Relaxed structures from a DFT study of SiMe3(NMe2) adsorbed on α-cristobalite SiO2(101) with 4.9 Si-CH3 per nm²

They can include metastable forms and reference structures, such as a clean host or a free molecule. Learned potentials proposed many of the starting structures, and made any amorphous part.

A slab (C13H47NO56Si33), relaxed in r2SCAN+rVV10 with the first 40 atoms held:
150
Lattice="12.8567 0 0 -2.0524 12.6918 0 0 0 30" pbc="T T F"
H 7.08 2.814 5
H 3.353 5.987 5
H -0.375 9.16 5
H 8.755 12.333 5
H 1.73 0.184 5.474
H 10.859 3.357 5.474
H 7.132 6.53 5.474
H 3.405 9.703 5.474
O 5.86 1.102 6.332
O 2.133 4.275 6.332
O 11.262 7.448 6.332
O 7.535 10.621 6.332
Si 6.589 2.542 6.355
Si 2.862 5.715 6.355
Si -0.866 8.888 6.355
Si 8.264 12.061 6.355
Si 2.254 0.294 6.843
O 9.267 0.518 6.773
Si 11.383 3.467 6.843
O 5.539 3.691 6.773
Si 7.656 6.64 6.843
O 1.812 6.864 6.773
Si 3.929 9.813 6.843
O 10.941 10.037 6.773
O 0 2.816 6.898
O 9.129 5.989 6.898
O 5.402 9.162 6.898
O 1.675 12.335 6.898
Si 5.232 0.017 7.345
O 2.383 1.84 7.29
Si 1.505 3.19 7.345
O 11.512 5.013 7.29
Si 10.634 6.363 7.345
O 7.785 8.186 7.29
Si 6.907 9.536 7.345
O 4.058 11.358 7.29
O 7.806 2.577 7.414
O 4.078 5.75 7.414
O 0.351 8.923 7.414
O 9.48 12.096 7.414
Si 9.103 1.72 7.842
Si 5.376 4.892 7.842
Si 1.648 8.066 7.841
Si 10.778 11.239 7.841
O 10.409 2.671 7.865
O 6.68 5.846 7.865
O 2.954 9.018 7.865
O -0.774 12.191 7.865
O 5.275 0.63 8.843
O 1.545 3.8 8.844
O 10.679 7 8.834
O 6.954 10.142 8.844
O 8.888 1.13 9.326
O 5.167 4.288 9.321
O 1.435 7.466 9.321
O 10.565 10.643 9.322
Si 4.741 0.359 10.341
Si 1.015 3.527 10.344
O 9.399 5.26 10.289
Si 10.136 6.696 10.322
Si 6.413 9.876 10.339
O 0.27 2.096 10.377
O 5.644 8.458 10.377
O 1.938 11.623 10.367
O 5.39 11.056 10.743
O 10.996 0.595 10.827
Si 9.535 1.28 10.797
O 3.708 1.524 10.764
O 7.282 3.764 10.832
Si 5.817 4.441 10.791
O -0.022 4.686 10.769
O 3.54 6.928 10.832
Si 2.079 7.613 10.794
O 9.091 7.841 10.779
O -0.179 10.111 10.824
Si -1.646 10.783 10.794
O 9.69 2.828 11.242
O 5.965 5.995 11.216
O 2.236 9.164 11.231
O -1.504 12.331 11.245
Si 8.778 4.174 11.326
O 5.952 0.392 11.417
Si 12.485 0.976 11.358
O 2.231 3.569 11.413
O 11.342 6.721 11.404
Si 5.03 7.318 11.353
O 7.624 9.899 11.415
Si 1.31 10.496 11.35
O 8.564 0.525 11.846
O 4.848 3.691 11.842
O 1.102 6.865 11.838
O 10.244 10.015 11.831
Si 5.218 12.235 11.847
Si 3.547 2.721 11.852
Si -0.193 5.886 11.852
Si 8.94 9.05 11.856
C 8.737 4.854 13.034
C 12.391 1.551 13.11
H 7.868 5.51 13.127
C 4.957 7.856 13.118
C 1.232 11.067 13.103
H 11.561 2.253 13.22
H 0.428 11.798 13.215
H 9.623 5.449 13.259
H 4.093 8.505 13.274
H 0.442 2.054 13.442
H 5.847 8.404 13.431
H 2.159 11.535 13.437
C 5.038 11.545 13.544
C 3.372 2.075 13.567
C -0.371 5.255 13.573
C 8.768 8.448 13.589
H 4.283 10.759 13.576
H 2.531 1.389 13.666
H 11.673 4.535 13.669
H 7.96 7.728 13.707
H 12.204 0.705 13.776
H 4.278 1.534 13.849
H 6.932 2.181 13.814
H 8.649 4.069 13.791
H 4.844 6.987 13.77
H 1.015 10.226 13.765
H 0.554 4.764 13.884
H 9.696 7.967 13.908
H 5.988 11.111 13.867
H 3.233 2.892 14.278
H -0.56 6.078 14.267
H 8.58 9.288 14.262
H 4.761 12.317 14.262
H 9.087 1.273 14.375
C 6.77 2.458 14.865
H 6.163 3.363 14.869
H 6.18 1.651 15.331
C 8.919 1.533 15.428
N 8.036 2.679 15.53
H 7.137 5.656 15.6
H 8.512 0.639 15.926
H 9.889 1.754 15.877
H 10.191 4.95 15.896
C 7.016 5.205 16.587
H 5.975 4.895 16.695
Si 8.214 3.794 16.846
C 9.966 4.448 16.84
H 10.711 3.664 16.986
H 7.202 5.984 17.331
H 10.102 5.174 17.646
C 7.88 2.989 18.506
H 6.861 2.598 18.559
H 8.563 2.153 18.684
H 8.007 3.695 19.33

A slab (C13H47NO56Si33), relaxed in r2SCAN+rVV10 with the first 40 atoms held:
150
Lattice="12.8567 0 0 -2.0524 12.6918 0 0 0 30" pbc="T T F"
H 7.08 2.814 5
H 3.353 5.987 5
H -0.375 9.16 5
H 8.755 12.333 5
H 1.73 0.184 5.474
H 10.859 3.357 5.474
H 7.132 6.53 5.474
H 3.405 9.703 5.474
O 5.86 1.102 6.332
O 2.133 4.275 6.332
O 11.262 7.448 6.332
O 7.535 10.621 6.332
Si 6.589 2.542 6.355
Si 2.862 5.715 6.355
Si -0.866 8.888 6.355
Si 8.264 12.061 6.355
Si 2.254 0.294 6.843
O 9.267 0.518 6.773
Si 11.383 3.467 6.843
O 5.539 3.691 6.773
Si 7.656 6.64 6.843
O 1.812 6.864 6.773
Si 3.929 9.813 6.843
O 10.941 10.037 6.773
O 0 2.816 6.898
O 9.129 5.989 6.898
O 5.402 9.162 6.898
O 1.675 12.335 6.898
Si 5.232 0.017 7.345
O 2.383 1.84 7.29
Si 1.505 3.19 7.345
O 11.512 5.013 7.29
Si 10.634 6.363 7.345
O 7.785 8.186 7.29
Si 6.907 9.536 7.345
O 4.058 11.358 7.29
O 7.806 2.577 7.414
O 4.078 5.75 7.414
O 0.351 8.923 7.414
O 9.48 12.096 7.414
Si 9.103 1.72 7.841
Si 5.375 4.893 7.842
Si 1.648 8.065 7.842
Si 10.777 11.239 7.841
O 10.408 2.672 7.866
O 6.682 5.844 7.865
O 2.953 9.019 7.865
O -0.774 12.191 7.865
O 5.278 0.623 8.844
O 1.55 3.802 8.843
O 10.674 6.973 8.844
O 6.954 10.175 8.832
O 8.89 1.123 9.322
O 5.16 4.303 9.326
O 1.439 7.462 9.321
O 10.564 10.639 9.321
Si 4.739 0.358 10.341
Si 1.015 3.532 10.341
Si 10.145 6.7 10.344
O 5.672 8.433 10.278
Si 6.41 9.869 10.32
O 0.264 2.105 10.368
O 9.4 5.269 10.378
O 1.916 11.633 10.377
O 3.718 1.538 10.749
O 11.004 0.592 10.824
Si 9.537 1.264 10.794
O 7.269 3.768 10.825
Si 5.808 4.454 10.796
O -0.018 4.698 10.761
O 3.554 6.939 10.828
Si 2.09 7.615 10.79
O 9.108 7.859 10.769
O -0.188 10.101 10.832
Si -1.649 10.786 10.793
O 5.364 11.012 10.779
O 9.678 2.812 11.246
O 5.965 6.003 11.238
O 2.236 9.169 11.217
O -1.491 12.337 11.23
Si 5.052 7.348 11.318
O 5.951 0.379 11.415
Si 12.493 0.977 11.35
O 2.225 3.566 11.418
Si 8.758 4.148 11.358
O 11.362 6.743 11.412
O 7.614 9.891 11.404
Si 1.302 10.492 11.353
O 8.57 0.495 11.831
O 4.838 3.703 11.847
O 1.122 6.864 11.842
O 10.23 10.039 11.837
Si 3.546 2.72 11.85
Si -0.179 5.894 11.851
Si 8.937 9.059 11.852
Si 5.214 12.222 11.857
C 5.011 8.039 13.021
C 12.414 1.546 13.103
C 8.659 4.723 13.11
H 4.161 8.722 13.095
C 1.227 11.035 13.116
H 11.609 2.275 13.217
H 7.829 5.424 13.218
H 5.912 8.609 13.252
H 0.371 11.695 13.265
H 0.484 2.016 13.437
H 9.567 5.227 13.445
H 2.122 11.572 13.433
H 2.61 1.264 13.601
C 3.371 2.043 13.553
C -0.359 5.243 13.564
C 8.762 8.428 13.574
C 5.045 11.623 13.591
H 11.654 4.56 13.657
H 7.953 7.704 13.671
H 4.23 10.912 13.715
H 12.2 0.703 13.765
H 8.471 3.877 13.775
H 0.544 4.697 13.846
H 3.146 5.403 13.849
H 4.888 7.264 13.784
H 1.099 10.169 13.77
H 4.319 1.604 13.873
H 9.69 7.94 13.883
H 5.969 11.133 13.905
H 3.107 2.826 14.266
H -0.496 6.058 14.278
H 8.57 9.249 14.267
H 4.87 12.467 14.262
H 5.324 4.552 14.423
C 2.98 5.689 14.897
H 2.349 6.578 14.891
H 2.413 4.873 15.376
C 5.149 4.825 15.472
H 3.324 8.912 15.469
N 4.241 5.952 15.557
H 6.387 8.247 15.821
H 6.114 5.073 15.918
H 4.761 3.929 15.982
C 3.21 8.523 16.483
H 2.168 8.223 16.618
Si 4.41 7.129 16.817
C 6.159 7.791 16.786
H 6.909 7.019 16.977
H 3.402 9.345 17.177
H 6.285 8.556 17.557
C 4.072 6.411 18.516
H 3.053 6.023 18.586
H 4.755 5.587 18.739
H 4.196 7.161 19.302

A slab (C13H47NO56Si33), relaxed in r2SCAN+rVV10 with the first 40 atoms held:
150
Lattice="12.8567 0 0 -2.0524 12.6918 0 0 0 30" pbc="T T F"
H 7.08 2.814 5
H 3.353 5.987 5
H -0.375 9.16 5
H 8.755 12.333 5
H 1.73 0.184 5.474
H 10.859 3.357 5.474
H 7.132 6.53 5.474
H 3.405 9.703 5.474
O 5.86 1.102 6.332
O 2.133 4.275 6.332
O 11.262 7.448 6.332
O 7.535 10.621 6.332
Si 6.589 2.542 6.355
Si 2.862 5.715 6.355
Si -0.866 8.888 6.355
Si 8.264 12.061 6.355
Si 2.254 0.294 6.843
O 9.267 0.518 6.773
Si 11.383 3.467 6.843
O 5.539 3.691 6.773
Si 7.656 6.64 6.843
O 1.812 6.864 6.773
Si 3.929 9.813 6.843
O 10.941 10.037 6.773
O 0 2.816 6.898
O 9.129 5.989 6.898
O 5.402 9.162 6.898
O 1.675 12.335 6.898
Si 5.232 0.017 7.345
O 2.383 1.84 7.29
Si 1.505 3.19 7.345
O 11.512 5.013 7.29
Si 10.634 6.363 7.345
O 7.785 8.186 7.29
Si 6.907 9.536 7.345
O 4.058 11.358 7.29
O 7.806 2.577 7.414
O 4.078 5.75 7.414
O 0.351 8.923 7.414
O 9.48 12.096 7.414
Si 9.103 1.72 7.842
Si 5.375 4.893 7.84
Si 1.648 8.065 7.844
Si 10.779 11.239 7.841
O 10.408 2.672 7.865
O 6.681 5.845 7.865
O 2.954 9.017 7.865
O -0.775 12.193 7.865
O 5.273 0.651 8.834
O 1.556 3.795 8.843
O 10.67 6.979 8.842
O 6.95 10.147 8.844
O 8.89 1.126 9.324
O 5.159 4.296 9.32
O 1.436 7.472 9.328
O 10.576 10.637 9.321
Si 4.722 0.376 10.324
Si 1.002 3.556 10.337
Si 10.131 6.726 10.341
Si 6.403 9.889 10.34
O 1.912 11.642 10.317
O 0.215 2.149 10.389
O 9.373 5.302 10.381
O 5.635 8.47 10.369
O -0.007 4.757 10.713
O 5.377 11.066 10.748
O 10.986 0.597 10.847
Si 9.525 1.284 10.799
O 3.693 1.542 10.761
O 7.264 3.773 10.832
Si 5.801 4.456 10.791
Si 2.074 7.639 10.802
O 9.107 7.902 10.757
Si -1.644 10.81 10.795
O 3.531 6.945 10.854
O -0.184 10.125 10.864
O 9.683 2.838 11.229
O 5.956 6.009 11.217
O 2.237 9.194 11.215
O -1.488 12.369 11.2
Si 1.318 10.531 11.343
O 5.927 0.398 11.406
Si 12.478 0.992 11.358
O 2.205 3.577 11.422
Si 8.752 4.166 11.357
O 11.343 6.765 11.415
Si 5.027 7.337 11.358
O 7.606 9.917 11.425
O 8.542 0.544 11.843
O 4.824 3.713 11.839
Si -0.193 5.916 11.836
O 10.224 10.082 11.841
Si 5.198 12.252 11.844
Si 3.529 2.735 11.853
O 1.094 6.907 11.86
Si 8.939 9.09 11.854
C 12.413 1.514 13.127
C 8.664 4.731 13.112
C 4.976 7.892 13.118
C 1.327 11.149 13.083
H 7.832 5.43 13.226
H 2.047 11.958 13.219
H 11.568 2.186 13.287
H 4.116 8.543 13.293
H 9.572 5.236 13.442
H 5.873 8.439 13.412
H 0.342 11.533 13.358
H 0.46 2.031 13.45
H 11.661 4.449 13.525
C -0.391 5.185 13.512
C 3.358 2.106 13.576
C 8.796 8.444 13.573
H 4.176 10.905 13.649
C 5.012 11.6 13.556
H 2.594 1.333 13.663
H 7.999 7.709 13.68
H 12.27 0.64 13.767
H 8.482 3.882 13.775
H 0.531 4.678 13.805
H 4.877 7.025 13.777
H 1.593 10.352 13.779
H 4.307 1.68 13.91
H 9.737 7.968 13.858
H 5.924 11.077 13.853
H 0.067 8.492 14.178
H 3.102 2.923 14.254
H -0.611 5.949 14.259
H 8.609 9.259 14.275
H 4.853 12.421 14.26
H 2.393 6.606 14.64
C -0.107 8.62 15.249
H -0.469 9.639 15.408
H -0.92 7.949 15.541
C 2.138 6.591 15.703
H 1.398 5.801 15.853
H 4.659 9.927 15.9
H 2.88 11.551 15.887
H 4.298 8.206 16.004
N 2.617 9.47 16.026
H 1.218 11.036 16.174
H 3.028 6.31 16.27
Si 1.42 8.223 16.257
C 4.002 9.187 16.37
C 2.259 10.822 16.421
H 4.189 9.226 17.456
H 2.397 10.997 17.5
C 0.919 8.104 18.062
H 0.179 7.315 18.22
H 0.478 9.04 18.414
H 1.778 7.883 18.701

A slab (C8H32O56Si32), relaxed in r2SCAN+rVV10 with the first 40 atoms held:
128
Lattice="12.8567 0 0 -2.0524 12.6918 0 0 0 26" pbc="T T F"
H 7.08 2.814 5
H 3.353 5.987 5
H -0.375 9.16 5
H 8.755 12.333 5
H 1.73 0.184 5.474
H 10.859 3.357 5.474
H 7.132 6.53 5.474
H 3.405 9.703 5.474
O 5.86 1.102 6.332
O 2.133 4.275 6.332
O 11.262 7.448 6.332
O 7.535 10.621 6.332
Si 6.589 2.542 6.355
Si 2.862 5.715 6.355
Si -0.866 8.888 6.355
Si 8.264 12.061 6.355
Si 2.254 0.294 6.843
O 9.267 0.518 6.773
Si 11.383 3.467 6.843
O 5.539 3.691 6.773
Si 7.656 6.64 6.843
O 1.812 6.864 6.773
Si 3.929 9.813 6.843
O 10.941 10.037 6.773
O 0 2.816 6.898
O 9.129 5.989 6.898
O 5.402 9.162 6.898
O 1.675 12.335 6.898
Si 5.232 0.017 7.345
O 2.383 1.84 7.29
Si 1.505 3.19 7.345
O 11.512 5.013 7.29
Si 10.634 6.363 7.345
O 7.785 8.186 7.29
Si 6.907 9.536 7.345
O 4.058 11.358 7.29
O 7.806 2.577 7.414
O 4.078 5.75 7.414
O 0.351 8.923 7.414
O 9.48 12.096 7.414
Si 9.103 1.72 7.841
Si 5.375 4.893 7.841
Si 1.648 8.066 7.841
Si 10.778 11.239 7.841
O 10.408 2.672 7.865
O 6.68 5.846 7.865
O 2.954 9.018 7.865
O -0.774 12.191 7.865
O 5.276 0.632 8.842
O 1.549 3.806 8.841
O 10.678 6.979 8.841
O 6.951 10.152 8.841
O 8.892 1.12 9.321
O 5.164 4.294 9.322
O 1.436 7.467 9.321
O 10.566 10.641 9.322
Si 4.744 0.362 10.34
Si 1.016 3.535 10.34
Si 10.146 6.709 10.34
Si 6.418 9.882 10.34
O 0.263 2.109 10.365
O 9.391 5.283 10.366
O 5.665 8.456 10.365
O 1.937 11.628 10.366
O 11.006 0.59 10.822
Si 9.543 1.272 10.79
O 3.712 1.528 10.765
O 7.279 3.764 10.822
Si 5.816 4.446 10.791
O -0.017 4.7 10.765
O 3.551 6.936 10.819
Si 2.088 7.618 10.789
O 9.114 7.874 10.765
O -0.176 10.109 10.822
Si -1.639 10.792 10.791
O 5.386 11.047 10.765
O 9.698 2.824 11.222
O 5.97 5.998 11.224
O 2.243 9.17 11.222
O -1.484 12.343 11.225
Si 12.495 0.98 11.347
Si 8.768 4.153 11.347
Si 5.04 7.326 11.346
Si 1.313 10.498 11.348
O 5.956 0.394 11.414
O 2.229 3.568 11.413
O 11.358 6.74 11.413
O 7.631 9.914 11.413
O 8.573 0.525 11.84
O 4.846 3.698 11.841
O 1.119 6.87 11.84
O 10.248 10.043 11.841
Si 3.548 2.723 11.853
Si -0.179 5.896 11.853
Si 8.95 9.07 11.853
Si 5.223 12.243 11.854
C 12.414 1.551 13.1
C 8.688 4.721 13.101
C 4.957 7.898 13.099
C 1.234 11.065 13.102
H 11.584 2.25 13.219
H 7.854 5.414 13.225
H 4.133 8.605 13.214
H 0.4 11.759 13.226
H 0.468 2.058 13.421
H 9.597 5.232 13.421
H 5.871 8.395 13.424
H 2.143 11.575 13.422
C 3.377 2.082 13.57
C -0.349 5.258 13.572
C 8.778 8.431 13.572
C 5.056 11.604 13.572
H 2.576 1.349 13.661
H 11.704 4.529 13.668
H 7.978 7.696 13.662
H 4.251 10.877 13.67
H 12.238 0.705 13.768
H 8.521 3.871 13.768
H 4.769 7.053 13.765
H 1.064 10.215 13.767
H 4.308 1.6 13.876
H 0.581 4.772 13.875
H 9.71 7.951 13.879
H 5.986 11.117 13.873
H 3.177 2.897 14.27
H -0.543 6.075 14.27
H 8.575 9.246 14.269
H 4.866 12.422 14.271
